Relaxed surfaces of CdHgSO3F4 (P21)

Miller indices refer to the conventional cell with roughly a = 8.2 Å, b = 4.2 Å, c = 15.9 Å, beta = 105.3°. A slab's termination, or an adsorbate's site, needn't be the most stable one. Unless it was free, the lattice is the bulk crystal's, which may come from another functional.

A (001) slab (4 Cd, 16 F, 4 Hg, 12 O and 4 S atoms), relaxed in r2SCAN+rVV10:
40
Lattice="4.2796 0 0 0 8.1321 0 0 0 28.4043" pbc="T T F"
F 3.693 1.136 7.275
F 2.825 5.225 7.314
S 2.976 1.143 8.646
O 2.191 2.354 8.63
O 2.189 8.065 8.642
O 0.056 4.007 8.655
S 3.551 5.22 8.681
O 0.063 6.428 8.662
O 4.048 1.143 9.632
O 2.49 5.22 9.676
Cd 1.091 3.134 10.459
Cd 1.126 7.251 10.475
F 3.192 3.135 11.429
F 3.235 7.27 11.491
F 0.897 5.194 11.65
F 1.24 1.113 11.729
Hg 3.453 1.137 12.809
Hg 3.354 5.158 12.83
F 4.126 3.102 13.92
F 4.017 7.237 14.051
F 1.878 5.148 14.353
F 1.986 1.152 14.484
Hg 1.313 3.116 15.595
Hg 1.214 7.228 15.574
F 3.379 3.14 16.675
F 3.036 7.191 16.755
F 1.095 5.116 16.913
F 1.052 1.119 16.975
Cd 3.231 1.119 17.945
Cd 3.266 5.135 17.93
O 0.351 7.165 18.728
O 1.908 3.11 18.772
O 2.196 0.247 19.749
O 2.203 5.958 19.742
S 1.411 7.166 19.723
O 0.051 1.899 19.774
S 0.836 3.111 19.758
O 0.049 4.321 19.763
F 1.553 3.117 21.129
F 0.685 7.16 21.09

A (001) slab (8 Cd, 32 F, 8 Hg, 24 O and 8 S atoms), relaxed in r2SCAN+rVV10 with the first 44 atoms held:
80
Lattice="4.2796 0 0 0 8.1321 0 0 0 43.7778" pbc="T T F"
F 4.199 3.087 13.901
F 4.09 7.246 14.084
F 1.95 5.14 14.32
F 2.059 1.167 14.503
Hg 1.282 3.107 15.619
Hg 1.268 7.233 15.576
F 3.321 3.137 16.707
F 2.995 7.181 16.823
F 1.069 5.082 16.927
F 1.017 1.131 17.003
Cd 3.224 1.126 18.018
Cd 3.244 5.114 17.99
O 0.359 7.149 18.815
O 1.912 3.088 18.878
O 2.203 0.227 19.799
S 0.832 3.1 19.841
O 0.048 4.302 19.803
O 2.206 5.952 19.81
S 1.418 7.154 19.795
O 0.053 1.894 19.858
F 1.512 3.134 21.214
F 0.721 7.163 21.161
F 2.861 0.969 22.617
F 3.651 4.998 22.564
S 2.972 5.032 23.937
O 2.193 6.238 23.919
S 3.558 0.978 23.983
O 0.067 2.18 23.967
O 2.188 3.83 23.975
O 0.063 7.905 23.979
O 4.052 5.044 24.9
O 2.499 0.983 24.963
Cd 1.104 3.018 25.788
Cd 1.084 7.006 25.76
F 3.157 7.001 26.774
F 3.209 3.05 26.851
F 0.855 0.951 26.955
F 1.182 4.995 27.071
Hg 3.408 0.899 28.202
Hg 3.422 5.025 28.159
F 4.199 6.965 29.275
F 4.09 2.992 29.457
F 1.95 0.887 29.694
F 2.059 5.045 29.877
F 3.749 1.134 7.265
F 2.876 5.225 7.318
S 3.034 1.142 8.637
O 2.249 2.354 8.622
O 2.247 8.064 8.635
O 0.114 4.008 8.653
S 3.608 5.221 8.681
O 0.122 6.428 8.657
O 4.108 1.142 9.62
O 2.551 5.223 9.68
Cd 1.143 3.125 10.454
Cd 1.183 7.253 10.469
F 3.241 3.121 11.421
F 3.292 7.278 11.5
F 0.936 5.193 11.63
F 1.283 1.104 11.731
Hg 3.49 1.133 12.809
Hg 3.427 5.152 12.828
Hg 1.288 2.98 30.949
Hg 1.35 6.999 30.969
F 3.422 7.028 32.047
F 3.075 2.939 32.148
F 1.152 0.854 32.277
F 1.101 5.011 32.357
Cd 3.323 0.879 33.309
Cd 3.283 5.007 33.324
O 0.412 2.909 34.098
O 1.969 6.99 34.158
O 0.108 0.068 35.142
O 2.262 1.704 35.12
S 1.468 2.912 35.097
O 2.254 4.124 35.125
S 0.894 6.99 35.141
O 0.109 5.779 35.155
F 0.736 2.907 36.46
F 1.609 6.998 36.513
